Relaxed structures from a DFT study of Zr on W's site at the 1/2⟨111⟩ edge dislocation in W (Im-3m)

They can include metastable forms and reference structures, such as a clean host or a free molecule. Learned potentials proposed many of the starting structures, and made any amorphous part.

The defect in the dipole's cell (W608Zr), relaxed in PBEsol with the first 427 atoms held:
609
Lattice="39.8148 0 0 0.4843 31.2347 -2.5757 0 0 7.7272" pbc="T T T"
W 0.711 15.689 -1.291
W 3.355 15.82 -1.294
W 16.659 15.759 -1.286
W 6.01 15.929 -1.294
W 14.012 15.882 -1.284
W 8.679 15.984 -1.291
W 11.351 15.967 -1.287
W 0.592 20.234 -1.29
W 3.272 20.339 -1.292
W 16.762 20.297 -1.286
W 5.967 20.417 -1.292
W 11.377 20.444 -1.288
W 14.076 20.389 -1.286
W 8.672 20.455 -1.29
W 0.388 24.712 -1.285
W 3.152 24.807 -1.289
W 16.925 24.777 -1.291
W 5.909 24.88 -1.291
W 8.663 24.918 -1.29
W 11.415 24.911 -1.289
W 14.168 24.861 -1.289
W 22.781 28.905 -1.29
W 19.92 29.047 -1.291
W 37.164 28.962 -1.287
W 40.011 29.091 -1.287
W 3.028 29.21 -1.289
W 17.08 29.177 -1.29
W 5.849 29.31 -1.29
W 14.257 29.289 -1.29
W 8.653 29.368 -1.291
W 11.45 29.361 -1.29
W 5.374 9.097 -0.057
W 7.901 9.272 -0.063
W 0.574 0.068 -0.001
W 17.627 0.074 -0.002
W 3.426 0.197 -0.001
W 14.772 0.211 -0.003
W 6.273 0.311 -0.003
W 11.928 0.324 0
W 9.102 0.365 -0.002
W 26.237 4.12 -0.001
W 29.012 4.095 0
W 31.789 4.123 0.001
W 23.455 4.192 0
W 34.573 4.195 0
W 20.657 4.295 0.002
W 37.372 4.295 -0.003
W 0.37 4.408 -0.006
W 17.84 4.415 0.005
W 3.21 4.536 -0.01
W 14.991 4.553 0.006
W 6.105 4.687 -0.01
W 12.079 4.715 -0.001
W 9.093 4.819 0
W 23.569 8.638 -0.002
W 26.292 8.576 -0.002
W 29.019 8.553 -0.001
W 31.748 8.574 0.001
W 34.474 8.634 0.002
W 20.855 8.729 0.001
W 37.193 8.722 -0.002
W 18.154 8.838 0.008
W 39.901 8.827 -0.008
W 2.76 8.949 -0.023
W 15.489 8.968 0.026
W 10.375 9.293 0.041
W 18.364 13.384 -0.001
W 39.701 13.363 0
W 2.523 13.502 -0.004
W 15.731 13.528 0.002
W 5.157 13.643 -0.005
W 7.801 13.742 -0.004
W 13.098 13.666 0.002
W 10.452 13.753 0
W 2.43 18.047 -0.005
W 5.097 18.148 -0.005
W 15.82 18.071 0.002
W 7.779 18.21 -0.003
W 10.468 18.217 0
W 13.151 18.166 0.002
W 2.308 22.552 -0.002
W 5.031 22.632 -0.004
W 15.933 22.578 -0.001
W 7.758 22.681 -0.003
W 10.486 22.687 -0.001
W 13.212 22.651 0
W 18.875 26.91 -0.005
W 39.164 26.873 0.003
W 2.158 26.983 0
W 16.072 27.02 -0.002
W 4.952 27.076 -0.002
W 7.733 27.134 -0.003
W 10.508 27.145 -0.002
W 13.285 27.104 -0.001
W 27.611 30.897 -0.001
W 30.434 30.887 0.001
W 24.773 30.992 0
W 33.269 30.965 0
W 21.919 31.124 0
W 36.119 31.087 -0.002
W 38.972 31.217 -0.001
W 12.895 9.13 0.063
W 7.845 6.914 1.249
W 25.276 1.925 1.288
W 28.078 1.872 1.288
W 30.875 1.887 1.288
W 22.458 2.027 1.288
W 33.685 1.962 1.288
W 36.509 2.071 1.286
W 19.623 2.152 1.289
W 39.346 2.193 1.285
W 2.385 2.325 1.284
W 16.77 2.29 1.288
W 13.895 2.44 1.286
W 5.261 2.468 1.286
W 8.141 2.579 1.282
W 11.014 2.568 1.288
W 28.098 6.325 1.287
W 30.85 6.332 1.288
W 22.591 6.436 1.289
W 25.346 6.362 1.287
W 33.605 6.383 1.288
W 19.829 6.534 1.292
W 36.365 6.465 1.286
W 17.058 6.646 1.3
W 39.13 6.564 1.281
W 2.091 6.674 1.271
W 4.908 6.789 1.259
W 14.248 6.765 1.31
W 11.331 6.902 1.325
W 36.219 10.936 1.29
W 20.054 11.022 1.287
W 38.894 11.047 1.287
W 17.401 11.149 1.293
W 1.731 11.175 1.279
W 4.355 11.326 1.27
W 14.775 11.3 1.302
W 6.958 11.479 1.267
W 9.565 11.543 1.288
W 12.173 11.461 1.306
W 1.592 15.734 1.284
W 17.539 15.714 1.289
W 14.896 15.844 1.292
W 4.239 15.86 1.281
W 12.24 15.945 1.29
W 6.899 15.955 1.283
W 9.57 15.986 1.287
W 1.483 20.271 1.284
W 17.653 20.261 1.288
W 4.169 20.369 1.283
W 6.868 20.435 1.285
W 12.278 20.431 1.289
W 14.973 20.361 1.29
W 9.574 20.457 1.287
W 1.309 24.746 1.289
W 17.845 24.745 1.283
W 4.072 24.835 1.286
W 15.086 24.836 1.286
W 6.828 24.898 1.285
W 9.58 24.921 1.286
W 12.332 24.899 1.287
W 35.253 28.87 1.289
W 20.871 29.001 1.285
W 38.115 29.006 1.289
W 1.141 29.131 1.288
W 18.025 29.135 1.285
W 3.97 29.246 1.286
W 6.786 29.336 1.285
W 12.383 29.343 1.285
W 15.196 29.255 1.286
W 9.586 29.374 1.285
W 3.644 8.994 2.544
W 6.228 9.16 2.504
W 8.746 9.3 2.54
W 18.579 0.028 2.575
W 1.525 0.112 2.575
W 4.377 0.238 2.574
W 15.724 0.166 2.573
W 7.218 0.338 2.571
W 12.874 0.291 2.574
W 10.042 0.362 2.574
W 27.163 4.106 2.575
W 29.937 4.099 2.576
W 32.716 4.143 2.576
W 24.384 4.164 2.575
W 35.505 4.226 2.575
W 21.591 4.258 2.577
W 38.308 4.331 2.572
W 1.313 4.449 2.568
W 18.781 4.373 2.579
W 15.946 4.505 2.583
W 4.167 4.583 2.566
W 7.089 4.737 2.574
W 13.058 4.661 2.581
W 10.076 4.81 2.566
W 24.476 8.614 2.573
W 27.2 8.563 2.574
W 29.928 8.555 2.576
W 32.656 8.59 2.577
W 21.758 8.696 2.575
W 35.381 8.661 2.577
W 19.052 8.8 2.581
W 38.098 8.755 2.572
W 0.982 8.865 2.564
W 16.375 8.921 2.593
W 13.754 9.07 2.625
W 11.222 9.255 2.642
W 19.244 13.339 2.574
W 37.936 13.276 2.577
W 0.766 13.408 2.574
W 16.608 13.479 2.577
W 3.401 13.55 2.571
W 13.976 13.623 2.578
W 6.037 13.683 2.571
W 11.336 13.732 2.577
W 8.685 13.758 2.573
W 0.66 17.966 2.572
W 16.705 18.033 2.577
W 3.317 18.084 2.57
W 14.043 18.138 2.578
W 5.99 18.174 2.571
W 8.675 18.219 2.573
W 11.364 18.205 2.576
W 0.498 22.487 2.577
W 16.838 22.548 2.574
W 3.215 22.581 2.572
W 14.12 22.63 2.576
W 5.939 22.653 2.572
W 8.667 22.688 2.573
W 11.395 22.68 2.575
W 19.814 26.871 2.57
W 40.102 26.911 2.577
W 3.09 27.016 2.574
W 17.005 26.986 2.572
W 5.88 27.1 2.573
W 8.658 27.144 2.573
W 11.433 27.137 2.574
W 14.212 27.08 2.574
W 28.553 30.881 2.576
W 31.377 30.904 2.578
W 25.72 30.953 2.575
W 34.218 31.004 2.575
W 22.871 31.078 2.576
W 37.07 31.13 2.574
W 20.015 31.216 2.575
W 3.022 6.712 3.841
W 5.87 6.835 3.829
W 5.223 11.382 3.842
W 7.826 11.514 3.846
W 26.212 1.9 3.864
W 29.01 1.869 3.864
W 31.81 1.906 3.864
W 23.399 1.989 3.863
W 34.625 1.996 3.863
W 20.57 2.109 3.864
W 37.454 2.111 3.861
W 0.48 2.236 3.86
W 17.724 2.243 3.864
W 3.342 2.372 3.86
W 14.856 2.39 3.862
W 6.223 2.512 3.862
W 11.973 2.532 3.86
W 9.099 2.584 3.859
W 26.263 6.345 3.862
W 29.015 6.322 3.863
W 31.768 6.345 3.864
W 23.51 6.408 3.863
W 34.524 6.407 3.863
W 20.75 6.499 3.866
W 37.286 6.497 3.86
W 0.238 6.599 3.854
W 17.984 6.607 3.872
W 15.193 6.724 3.884
W 8.96 6.919 3.85
W 12.319 6.864 3.899
W 20.943 10.983 3.861
W 37.113 10.971 3.865
W 18.283 11.105 3.866
W 39.78 11.088 3.86
W 2.609 11.222 3.852
W 15.648 11.246 3.874
W 13.041 11.413 3.883
W 10.437 11.53 3.874
W 39.646 15.643 3.862
W 18.419 15.668 3.863
W 2.473 15.778 3.858
W 15.778 15.802 3.867
W 5.124 15.897 3.857
W 13.127 15.916 3.867
W 7.788 15.974 3.86
W 10.46 15.981 3.864
W 2.377 20.306 3.859
W 15.868 20.331 3.865
W 5.068 20.395 3.859
W 7.77 20.447 3.861
W 13.178 20.412 3.865
W 10.476 20.453 3.863
W 18.767 24.71 3.857
W 39.28 24.678 3.868
W 2.231 24.778 3.863
W 16.005 24.808 3.861
W 4.99 24.859 3.861
W 7.746 24.911 3.861
W 10.498 24.919 3.862
W 13.25 24.882 3.862
W 36.209 28.917 3.865
W 21.824 28.954 3.861
W 39.063 29.049 3.864
W 18.971 29.092 3.86
W 2.086 29.171 3.863
W 16.137 29.217 3.861
W 4.91 29.28 3.861
W 13.319 29.319 3.861
W 7.72 29.356 3.861
W 10.518 29.371 3.861
W 16.676 0.12 5.149
W 5.325 0.277 5.149
W 13.822 0.253 5.149
W 8.161 0.356 5.148
W 36.438 4.259 5.149
W 39.246 4.369 5.146
W 2.259 4.491 5.142
W 5.133 4.634 5.141
W 11.078 4.768 5.137
W 25.384 8.593 5.149
W 39.001 8.79 5.146
W 1.873 8.905 5.135
W 4.513 9.043 5.108
W 7.064 9.223 5.073
W 20.125 13.295 5.148
W 1.645 13.455 5.149
W 4.278 13.598 5.146
W 6.918 13.717 5.147
W 1.544 18.008 5.147
W 4.206 18.118 5.146
W 6.884 18.195 5.147
W 17.742 22.515 5.148
W 4.122 22.608 5.147
W 6.848 22.669 5.148
W 17.939 26.949 5.147
W 6.806 27.119 5.148
W 9.583 27.148 5.149
W 15.141 27.052 5.149
W 39.438 0.025 5.15
W 2.475 0.155 5.151
W 10.984 0.347 5.151
W 25.311 4.14 5.151
W 28.088 4.098 5.151
W 30.863 4.108 5.152
W 22.524 4.224 5.152
W 33.644 4.167 5.151
W 19.72 4.334 5.154
W 16.896 4.459 5.158
W 14.028 4.606 5.156
W 8.095 4.783 5.159
W 28.11 8.556 5.15
W 30.838 8.562 5.152
W 33.565 8.611 5.153
W 22.663 8.666 5.15
W 36.287 8.69 5.151
W 19.952 8.763 5.154
W 17.263 8.878 5.163
W 14.616 9.017 5.187
W 12.057 9.2 5.225
W 9.556 9.3 5.156
W 38.819 13.319 5.152
W 17.486 13.431 5.151
W 14.854 13.577 5.154
W 12.218 13.703 5.154
W 9.568 13.762 5.15
W 17.589 17.992 5.153
W 14.932 18.106 5.154
W 9.572 18.221 5.15
W 12.259 18.189 5.153
W 1.403 22.52 5.151
W 15.027 22.606 5.151
W 9.577 22.69 5.15
W 12.304 22.668 5.151
W 38.225 26.834 5.155
W 1.223 26.947 5.152
W 4.022 27.047 5.15
W 12.358 27.123 5.15
W 26.667 30.92 5.15
W 29.493 30.878 5.151
W 32.322 30.931 5.152
W 23.822 31.034 5.152
W 35.168 31.045 5.15
W 20.968 31.17 5.151
W 38.021 31.173 5.15
W 27.145 1.883 6.44
W 29.943 1.875 6.44
W 32.746 1.932 6.439
W 24.338 1.955 6.439
W 35.567 2.032 6.438
W 21.515 2.067 6.44
W 18.675 2.197 6.44
W 38.399 2.151 6.436
W 1.431 2.28 6.436
W 15.814 2.339 6.439
W 4.301 2.42 6.437
W 12.933 2.49 6.436
W 7.182 2.55 6.436
W 10.057 2.582 6.439
W 27.181 6.332 6.438
W 29.933 6.325 6.439
W 24.428 6.383 6.439
W 32.686 6.362 6.44
W 35.444 6.435 6.438
W 21.671 6.467 6.441
W 38.208 6.53 6.435
W 1.163 6.636 6.426
W 18.907 6.569 6.446
W 3.961 6.749 6.413
W 6.849 6.882 6.393
W 21.835 10.947 6.436
W 38.005 11.008 6.439
W 0.849 11.131 6.433
W 19.167 11.063 6.44
W 16.523 11.196 6.447
W 3.483 11.273 6.424
W 6.089 11.435 6.417
W 8.694 11.537 6.429
W 16.128 6.685 6.456
W 13.293 6.811 6.466
W 10.273 6.922 6.451
W 13.906 11.357 6.457
W 11.304 11.501 6.455
W 19.298 15.621 -1.289
W 27.289 19.744 -1.287
W 29.915 19.706 -1.258
W 32.514 19.808 -1.272
W 24.686 19.887 -1.299
W 22.072 20.047 -1.299
W 35.116 19.968 -1.277
W 37.749 20.111 -1.284
W 19.428 20.181 -1.289
W 28.318 24.337 -1.299
W 25.3 24.435 -1.32
W 34.637 24.495 -1.262
W 22.466 24.559 -1.307
W 37.434 24.605 -1.277
W 19.688 24.674 -1.296
W 28.537 28.664 -1.289
W 31.415 28.696 -1.287
W 25.66 28.756 -1.286
W 34.296 28.823 -1.287
W 31.752 24.367 -1.238
W 26.534 22.053 -0.076
W 26.335 13.049 -0.004
W 29.024 13.021 -0.001
W 31.714 13.042 0.002
W 23.662 13.135 -0.005
W 34.392 13.121 0.003
W 37.053 13.234 0.002
W 21.006 13.251 -0.003
W 26.371 17.531 -0.001
W 29.028 17.471 -0.001
W 31.687 17.517 -0.002
W 34.321 17.642 0.001
W 23.739 17.665 -0.003
W 21.109 17.812 -0.001
W 36.954 17.786 0
W 18.471 17.948 0.001
W 39.593 17.922 -0.003
W 29.039 21.957 -0.008
W 23.976 22.227 -0.037
W 34.086 22.199 0.041
W 36.725 22.336 0.014
W 21.331 22.365 -0.014
W 18.644 22.481 -0.005
W 39.411 22.451 0.004
W 27.515 26.484 0.014
W 30.503 26.469 -0.011
W 24.563 26.64 -0.008
W 33.467 26.61 0.01
W 21.698 26.785 -0.009
W 36.338 26.751 0.008
W 31.537 22.029 0.077
W 26.271 24.387 1.246
W 25.417 10.83 1.284
W 28.12 10.787 1.287
W 30.826 10.794 1.288
W 33.529 10.845 1.291
W 22.727 10.912 1.284
W 25.466 15.321 1.279
W 28.131 15.251 1.282
W 30.808 15.267 1.292
W 33.474 15.343 1.293
W 22.816 15.439 1.282
W 36.125 15.463 1.29
W 20.177 15.576 1.286
W 38.766 15.598 1.287
W 28.147 19.714 1.254
W 30.773 19.73 1.284
W 25.549 19.831 1.27
W 33.377 19.86 1.299
W 22.946 19.996 1.277
W 35.99 20.019 1.299
W 20.312 20.138 1.283
W 38.633 20.153 1.289
W 29.645 24.339 1.298
W 32.728 24.41 1.326
W 23.4 24.521 1.265
W 35.575 24.53 1.309
W 20.611 24.637 1.277
W 38.358 24.642 1.296
W 26.62 28.715 1.29
W 29.497 28.662 1.291
W 32.374 28.732 1.287
W 23.738 28.855 1.287
W 27.368 22.003 2.504
W 24.835 22.177 2.524
W 27.231 13.034 2.572
W 29.921 13.021 2.576
W 24.551 13.101 2.572
W 32.607 13.066 2.577
W 21.89 13.21 2.572
W 35.28 13.156 2.578
W 27.254 17.499 2.569
W 29.919 17.454 2.56
W 24.614 17.613 2.571
W 32.563 17.556 2.574
W 35.197 17.69 2.577
W 21.987 17.765 2.574
W 37.832 17.832 2.575
W 19.351 17.904 2.576
W 29.847 21.991 2.593
W 32.368 22.083 2.644
W 34.953 22.247 2.605
W 22.219 22.321 2.557
W 19.543 22.444 2.569
W 37.615 22.376 2.585
W 28.519 26.442 2.583
W 31.509 26.512 2.577
W 25.533 26.586 2.568
W 22.648 26.739 2.567
W 34.43 26.66 2.585
W 37.283 26.793 2.582
W 26.392 19.785 3.847
W 27.259 24.357 3.817
W 24.346 24.481 3.839
W 21.536 24.598 3.849
W 26.317 10.811 3.861
W 29.022 10.784 3.862
W 31.728 10.806 3.864
W 23.623 10.882 3.859
W 34.427 10.873 3.866
W 29.026 15.246 3.862
W 26.352 15.29 3.856
W 31.702 15.279 3.869
W 23.699 15.398 3.858
W 34.359 15.38 3.868
W 21.056 15.53 3.861
W 37.006 15.508 3.865
Zr 29.031 19.708 3.861
W 31.67 19.766 3.878
W 23.82 19.942 3.85
W 34.242 19.914 3.877
W 21.19 20.094 3.857
W 36.87 20.066 3.869
W 18.542 20.221 3.863
W 39.518 20.194 3.863
W 30.757 24.346 3.91
W 33.689 24.454 3.892
W 36.506 24.567 3.879
W 27.579 28.679 3.862
W 30.455 28.667 3.868
W 24.698 28.805 3.863
W 33.335 28.776 3.864
W 28.128 13.023 5.149
W 25.444 13.076 5.148
W 22.775 13.171 5.147
W 22.865 17.715 5.148
W 38.712 17.878 5.15
W 28.223 21.997 5.124
W 25.7 22.114 5.087
W 23.106 22.276 5.125
W 20.441 22.405 5.142
W 23.602 26.692 5.143
W 20.755 26.829 5.144
W 30.818 13.028 5.153
W 33.502 13.09 5.153
W 36.168 13.194 5.154
W 28.137 17.46 5.165
W 30.803 17.488 5.156
W 25.496 17.573 5.151
W 33.445 17.592 5.154
W 36.075 17.739 5.152
W 20.231 17.859 5.152
W 30.701 21.985 5.217
W 33.229 22.148 5.208
W 35.838 22.292 5.171
W 38.512 22.415 5.158
W 29.503 26.433 5.15
W 26.514 26.534 5.151
W 32.494 26.56 5.161
W 35.387 26.707 5.16
W 27.218 10.798 6.437
W 29.924 10.786 6.439
W 32.629 10.824 6.442
W 24.518 10.852 6.435
W 35.324 10.902 6.442
W 29.921 15.248 6.443
W 27.246 15.274 6.433
W 32.589 15.307 6.446
W 24.582 15.359 6.433
W 35.243 15.42 6.443
W 21.936 15.484 6.435
W 37.886 15.553 6.44
